Relaxed surfaces of Ni2P (P-62m)

Miller indices refer to the conventional cell with roughly a = 5.8 Å, c = 3.4 Å. A slab's termination, or an adsorbate's site, needn't be the most stable one. Unless it was free, the lattice is the bulk crystal's, which may come from another functional.

A (11-21) slab (24 Ni and 12 P atoms), relaxed in r2SCAN with the first 18 atoms held:
36
Lattice="6.7074 0 0 -0.8399 6.6546 0 0 0 21.6638" pbc="T T F"
Ni 1.025 1.162 9.224
P 2.514 2.851 9.185
Ni 5.198 5.896 9.62
Ni 4.654 3.31 9.715
Ni 2.701 5.032 9.715
Ni 3.522 0.945 10.066
Ni 0.497 3.613 10.066
P 5.868 1.583 10.283
P 0.836 6.02 10.283
Ni 2.701 3.063 11.419
P 4.19 4.752 11.381
Ni 1.007 1.142 11.816
Ni 5.216 0.278 11.91
Ni -0.378 5.21 11.91
Ni 5.198 2.846 12.261
Ni 2.172 5.514 12.261
P 3.352 1.266 12.478
P 0.836 3.484 12.478
P 0.8 0.907 6.988
Ni 5.245 5.949 7.103
Ni 2.901 1.361 7.577
Ni 0.987 3.049 7.577
Ni 3.565 4.043 7.625
P 5.793 4.005 7.85
P 3.248 6.248 7.85
Ni 5.51 1.574 8.007
Ni 0.872 5.664 8.007
Ni 4.387 4.976 13.675
P 5.862 6.648 13.766
Ni 2.113 0.432 14.039
Ni 0.164 2.151 14.039
Ni 2.724 3.089 13.982
Ni 4.652 0.884 14.264
Ni 0.294 4.726 14.264
P 4.998 3.074 14.628
P 2.424 5.343 14.628

A (11-21) slab (24 Ni and 12 P atoms), relaxed in r2SCAN with the first 18 atoms held:
36
Lattice="6.7074 0 0 -0.8399 6.6546 0 0 0 21.6638" pbc="T T F"
P 0.8 0.907 5.738
Ni 5.245 5.949 5.853
Ni 2.901 1.361 6.327
Ni 0.987 3.049 6.327
Ni 3.565 4.043 6.375
P 5.793 4.005 6.6
P 3.248 6.248 6.6
Ni 5.51 1.574 6.757
Ni 0.872 5.664 6.757
P 2.514 2.851 7.935
Ni 1.025 1.162 7.974
Ni 5.198 5.896 8.37
Ni 4.654 3.31 8.465
Ni 2.701 5.032 8.465
Ni 3.522 0.945 8.816
Ni 0.497 3.613 8.816
P 5.868 1.583 9.033
P 0.836 6.02 9.033
Ni 2.671 3.029 10.125
P 4.198 4.761 10.115
Ni 5.229 0.273 10.64
Ni 0.977 1.109 10.555
Ni -0.384 5.222 10.64
Ni 5.163 2.884 10.933
Ni 2.215 5.483 10.933
P 3.32 1.271 11.241
P 0.845 3.453 11.241
Ni 4.372 4.959 12.417
P 5.837 6.62 12.505
Ni 2.705 3.068 12.706
Ni 2.088 0.385 12.761
Ni 0.121 2.119 12.761
Ni 4.623 0.856 13.001
Ni 0.271 4.694 13.001
P 4.975 3.052 13.348
P 2.405 5.318 13.348

A (11-21) slab (24 Ni and 12 P atoms), relaxed in r2SCAN with the first 18 atoms held:
36
Lattice="6.7074 0 0 -0.8399 6.6546 0 0 0 21.6638" pbc="T T F"
P 4.998 3.074 5.786
P 2.424 5.343 5.786
Ni 4.652 0.884 6.149
Ni 0.294 4.726 6.149
Ni 2.113 0.432 6.374
Ni 0.164 2.151 6.374
Ni 2.724 3.089 6.432
P 5.862 6.648 6.648
Ni 4.387 4.976 6.739
P 3.352 1.266 7.935
P 0.836 3.484 7.935
Ni 5.198 2.846 8.153
Ni 2.172 5.514 8.153
Ni 5.216 0.278 8.504
Ni -0.378 5.21 8.504
Ni 1.007 1.142 8.598
Ni 2.701 3.063 8.994
P 4.19 4.752 9.033
P 5.866 1.568 10.122
P 0.821 6.016 10.122
Ni 3.54 1.018 10.316
Ni 0.567 3.64 10.316
Ni 4.731 3.335 10.669
Ni 2.716 5.112 10.669
Ni 5.208 5.906 10.711
Ni 1.046 1.187 11.089
P 2.55 2.892 11.295
Ni 5.526 1.596 12.397
Ni 0.892 5.683 12.397
P 5.822 4.024 12.55
P 3.263 6.28 12.55
Ni 2.9 1.362 12.831
Ni 0.989 3.048 12.831
Ni 3.607 4.091 12.761
Ni 5.261 5.967 13.264
P 0.808 0.916 13.371

A (11-21) slab with H2O added as an adsorbate (2 H, 24 Ni, 1 O and 12 P atoms), relaxed in r2SCAN with the first 18 atoms held:
39
Lattice="6.7074 0 0 -0.8399 6.6546 0 0 0 21.6638" pbc="T T F"
P 4.998 3.074 5.786
P 2.424 5.343 5.786
Ni 4.652 0.884 6.149
Ni 0.294 4.726 6.149
Ni 2.113 0.432 6.374
Ni 0.164 2.151 6.374
Ni 2.724 3.089 6.432
P 5.862 6.648 6.648
Ni 4.387 4.976 6.739
P 3.352 1.266 7.935
P 0.836 3.484 7.935
Ni 5.198 2.846 8.153
Ni 2.172 5.514 8.153
Ni 5.216 0.278 8.504
Ni -0.378 5.21 8.504
Ni 1.007 1.142 8.598
Ni 2.701 3.063 8.994
P 4.19 4.752 9.033
P 5.859 1.576 10.125
P 0.827 6.006 10.125
Ni 3.537 0.99 10.32
Ni 0.539 3.633 10.325
Ni 4.696 3.337 10.705
Ni 2.721 5.072 10.701
Ni 5.206 5.913 10.683
Ni 1.036 1.172 11.094
P 2.539 2.87 11.282
Ni 5.534 1.629 12.407
Ni 0.921 5.694 12.405
P 5.857 4.039 12.5
P 3.286 6.312 12.482
Ni 2.904 1.358 12.815
Ni 0.993 3.043 12.81
Ni 3.591 4.038 12.87
Ni 5.281 5.986 13.18
P 0.823 0.929 13.411
H 2.656 3.182 15.049
O 3.249 3.945 14.978
H 2.697 4.713 15.175

A (11-21) slab with H2O added as an adsorbate (2 H, 24 Ni, 1 O and 12 P atoms), relaxed in r2SCAN with the first 18 atoms held:
39
Lattice="6.7074 0 0 -0.8399 6.6546 0 0 0 21.6638" pbc="T T F"
P 0.8 0.907 5.738
Ni 5.245 5.949 5.853
Ni 2.901 1.361 6.327
Ni 0.987 3.049 6.327
Ni 3.565 4.043 6.375
P 5.793 4.005 6.6
P 3.248 6.248 6.6
Ni 5.51 1.574 6.757
Ni 0.872 5.664 6.757
P 2.514 2.851 7.935
Ni 1.025 1.162 7.974
Ni 5.198 5.896 8.37
Ni 4.654 3.31 8.465
Ni 2.701 5.032 8.465
Ni 3.522 0.945 8.816
Ni 0.497 3.613 8.816
P 5.868 1.583 9.033
P 0.836 6.02 9.033
Ni 2.681 3.016 10.13
P 4.196 4.768 10.106
Ni 0.988 1.096 10.546
Ni -0.39 5.23 10.628
Ni 5.221 0.294 10.674
Ni 5.19 2.902 10.927
Ni 2.195 5.455 10.922
P 0.845 3.456 11.218
P 3.319 1.249 11.271
Ni 4.317 4.97 12.389
P 5.802 6.629 12.505
Ni 0.155 2.12 12.739
Ni 2.767 2.986 12.708
Ni 2.07 0.309 12.757
Ni 0.142 4.665 12.999
Ni 4.604 0.884 13.081
P 5.031 3.12 13.338
P 2.308 5.171 13.314
O 4.692 0.595 15.283
H 3.119 6.634 15.421
H 4.384 1.443 15.627

A (11-21) slab with NH3 added as an adsorbate (3 H, 1 N, 24 Ni and 12 P atoms), relaxed in r2SCAN with the first 18 atoms held:
40
Lattice="6.7074 0 0 -0.8399 6.6546 0 0 0 21.6638" pbc="T T F"
P 4.998 3.074 5.786
P 2.424 5.343 5.786
Ni 4.652 0.884 6.149
Ni 0.294 4.726 6.149
Ni 2.113 0.432 6.374
Ni 0.164 2.151 6.374
Ni 2.724 3.089 6.432
P 5.862 6.648 6.648
Ni 4.387 4.976 6.739
P 3.352 1.266 7.935
P 0.836 3.484 7.935
Ni 5.198 2.846 8.153
Ni 2.172 5.514 8.153
Ni 5.216 0.278 8.504
Ni -0.378 5.21 8.504
Ni 1.007 1.142 8.598
Ni 2.701 3.063 8.994
P 4.19 4.752 9.033
P 5.854 1.574 10.129
P 0.828 6.005 10.129
Ni 3.535 0.986 10.325
Ni 0.535 3.63 10.324
Ni 4.683 3.337 10.717
Ni 2.724 5.064 10.717
Ni 5.209 5.908 10.675
Ni 1.029 1.167 11.102
P 2.526 2.865 11.273
Ni 5.539 1.64 12.419
Ni 0.934 5.702 12.42
P 5.874 4.05 12.467
P 3.282 6.335 12.466
Ni 2.904 1.373 12.82
Ni 0.998 3.053 12.818
Ni 3.559 4.037 12.906
Ni 5.281 5.99 13.153
P 0.823 0.934 13.43
N 3.455 3.925 14.905
H 2.812 3.188 15.176
H 4.367 3.721 15.3
H 3.124 4.803 15.292

A (11-21) slab with NH3 added as an adsorbate (3 H, 1 N, 24 Ni and 12 P atoms), relaxed in r2SCAN with the first 18 atoms held:
40
Lattice="6.7074 0 0 -0.8399 6.6546 0 0 0 21.6638" pbc="T T F"
P 0.8 0.907 5.738
Ni 5.245 5.949 5.853
Ni 2.901 1.361 6.327
Ni 0.987 3.049 6.327
Ni 3.565 4.043 6.375
P 5.793 4.005 6.6
P 3.248 6.248 6.6
Ni 5.51 1.574 6.757
Ni 0.872 5.664 6.757
P 2.514 2.851 7.935
Ni 1.025 1.162 7.974
Ni 5.198 5.896 8.37
Ni 4.654 3.31 8.465
Ni 2.701 5.032 8.465
Ni 3.522 0.945 8.816
Ni 0.497 3.613 8.816
P 5.868 1.583 9.033
P 0.836 6.02 9.033
Ni 2.684 3.014 10.136
P 4.193 4.773 10.101
Ni 1.002 1.085 10.542
Ni -0.394 5.226 10.623
Ni 5.219 0.307 10.691
Ni 5.191 2.901 10.925
Ni 2.192 5.459 10.92
P 0.843 3.453 11.206
P 3.322 1.248 11.291
Ni 4.316 4.953 12.376
P 5.807 6.618 12.492
Ni 0.152 2.113 12.719
Ni 2.786 2.969 12.722
Ni 2.064 0.307 12.771
Ni 0.139 4.659 12.991
Ni 4.6 0.835 13.141
P 5.037 3.115 13.341
P 2.305 5.165 13.295
N 4.835 0.526 15.172
H 4.273 6.222 15.357
H 3.955 0.695 15.644
H 5.536 1.15 15.558
